Relaxed surfaces of PdSbTe (P213)

Miller indices refer to the conventional cell with roughly a = 6.6 Å. A slab's termination, or an adsorbate's site, needn't be the most stable one. Unless it was free, the lattice is the bulk crystal's, which may come from another functional.

A (100) slab with H added as an adsorbate (HPd8Sb8Te8), relaxed in RPBE with the first 16 atoms held:
25
Lattice="6.6996 0 0 0 6.6996 0 0 0 26.0235" pbc="T T F"
Te 0.889 4.355 5.89
Sb 2.362 1.129 5.963
Pd 0.061 0.121 6.922
Pd 3.295 3.448 6.906
Te 4.145 6 7.415
Sb 5.875 2.625 7.45
Te 2.461 2.338 9.288
Sb 0.862 5.699 9.282
Pd 6.661 3.233 10.062
Pd 3.328 6.518 10.133
Te 5.861 0.694 10.941
Sb 4.167 4.035 10.906
Sb 2.532 0.685 12.618
Te 0.839 4.044 12.583
Pd 3.372 3.168 13.391
Pd 0.038 6.583 13.461
Sb 5.831 2.346 14.229
Te 4.228 5.728 14.254
Te 2.545 2.53 16.08
Sb 0.798 5.841 16.06
Pd 6.627 3.338 16.631
Pd 3.359 6.591 16.713
Te 5.839 0.869 17.648
Sb 4.29 4.231 17.661
H 2.757 0.066 18.169

A (100) slab with H added as an adsorbate (HPd8Sb8Te8), relaxed in RPBE with the first 16 atoms held:
25
Lattice="6.6996 0 0 0 6.6996 0 0 0 26.0235" pbc="T T F"
Te 0.889 4.355 5.89
Sb 2.362 1.129 5.963
Pd 0.061 0.121 6.922
Pd 3.295 3.448 6.906
Te 4.145 6 7.415
Sb 5.875 2.625 7.45
Te 2.461 2.338 9.288
Sb 0.862 5.699 9.282
Pd 6.661 3.233 10.062
Pd 3.328 6.518 10.133
Te 5.861 0.694 10.941
Sb 4.167 4.035 10.906
Sb 2.532 0.685 12.618
Te 0.839 4.044 12.583
Pd 3.372 3.168 13.391
Pd 0.038 6.583 13.461
Sb 5.84 2.337 14.245
Te 4.224 5.699 14.193
Te 2.466 2.553 16.136
Sb 0.795 5.927 16.11
Pd 6.618 3.387 16.694
Pd 3.311 0.082 16.752
Sb 4.257 4.397 17.499
Te 5.766 0.945 17.688
H 3.825 3.841 19.098

A (100) slab with H added as an adsorbate (HPd8Sb8Te8), relaxed in RPBE with the first 16 atoms held:
25
Lattice="6.6996 0 0 0 6.6996 0 0 0 26.0235" pbc="T T F"
Te 0.889 4.355 5.89
Sb 2.362 1.129 5.963
Pd 0.061 0.121 6.922
Pd 3.295 3.448 6.906
Te 4.145 6 7.415
Sb 5.875 2.625 7.45
Te 2.461 2.338 9.288
Sb 0.862 5.699 9.282
Pd 6.661 3.233 10.062
Pd 3.328 6.518 10.133
Te 5.861 0.694 10.941
Sb 4.167 4.035 10.906
Sb 2.532 0.685 12.618
Te 0.839 4.044 12.583
Pd 3.372 3.168 13.391
Pd 0.038 6.583 13.461
Te 4.238 5.679 14.221
Sb 5.855 2.37 14.255
Te 2.566 2.589 16.076
Sb 0.837 5.95 16.061
Pd 3.431 0.033 16.62
Pd 6.65 3.436 16.672
Sb 4.299 4.399 17.6
Te 5.828 0.909 17.692
H 0.385 3.989 18.109

A (100) slab with S added as an adsorbate (Pd8SSb8Te8), relaxed in RPBE with the first 16 atoms held:
25
Lattice="6.6996 0 0 0 6.6996 0 0 0 26.0235" pbc="T T F"
Te 0.889 4.355 5.89
Sb 2.362 1.129 5.963
Pd 0.061 0.121 6.922
Pd 3.295 3.448 6.906
Te 4.145 6 7.415
Sb 5.875 2.625 7.45
Te 2.461 2.338 9.288
Sb 0.862 5.699 9.282
Pd 6.661 3.233 10.062
Pd 3.328 6.518 10.133
Te 5.861 0.694 10.941
Sb 4.167 4.035 10.906
Sb 2.532 0.685 12.618
Te 0.839 4.044 12.583
Pd 3.372 3.168 13.391
Pd 0.038 6.583 13.461
Sb 5.857 2.313 14.276
Te 4.24 5.686 14.256
Te 2.508 2.507 15.906
Sb 0.648 5.84 16.297
Pd 6.622 3.203 16.614
Pd 3.193 6.689 16.646
Te 5.539 0.946 17.706
Sb 3.305 4.401 17.989
S 0.852 4.312 18.601

A (100) slab with S added as an adsorbate (Pd8SSb8Te8), relaxed in RPBE with the first 16 atoms held:
25
Lattice="6.6996 0 0 0 6.6996 0 0 0 26.0235" pbc="T T F"
Te 0.889 4.355 5.89
Sb 2.362 1.129 5.963
Pd 0.061 0.121 6.922
Pd 3.295 3.448 6.906
Te 4.145 6 7.415
Sb 5.875 2.625 7.45
Te 2.461 2.338 9.288
Sb 0.862 5.699 9.282
Pd 6.661 3.233 10.062
Pd 3.328 6.518 10.133
Te 5.861 0.694 10.941
Sb 4.167 4.035 10.906
Sb 2.532 0.685 12.618
Te 0.839 4.044 12.583
Pd 3.372 3.168 13.391
Pd 0.038 6.583 13.461
Sb 5.859 2.344 14.262
Te 4.233 5.666 14.255
Te 2.503 2.589 15.995
Sb 0.85 5.997 16.091
Pd 3.414 0.08 16.62
Pd 6.543 3.452 16.583
Te 5.738 1.036 17.596
Sb 4.265 4.521 17.882
S 6.645 4.741 18.648

A (100) slab with S added as an adsorbate (Pd8SSb8Te8), relaxed in RPBE with the first 16 atoms held:
25
Lattice="6.6996 0 0 0 6.6996 0 0 0 26.0235" pbc="T T F"
Te 0.889 4.355 5.89
Sb 2.362 1.129 5.963
Pd 0.061 0.121 6.922
Pd 3.295 3.448 6.906
Te 4.145 6 7.415
Sb 5.875 2.625 7.45
Te 2.461 2.338 9.288
Sb 0.862 5.699 9.282
Pd 6.661 3.233 10.062
Pd 3.328 6.518 10.133
Te 5.861 0.694 10.941
Sb 4.167 4.035 10.906
Sb 2.532 0.685 12.618
Te 0.839 4.044 12.583
Pd 3.372 3.168 13.391
Pd 0.038 6.583 13.461
Te 4.23 5.699 14.216
Sb 5.846 2.341 14.255
Te 2.486 2.594 16.05
Sb 0.82 5.967 16.068
Pd 3.367 0.111 16.633
Pd 6.635 3.43 16.623
Te 5.781 1.008 17.612
Sb 4.321 4.463 17.621
S 3.89 4.064 19.813
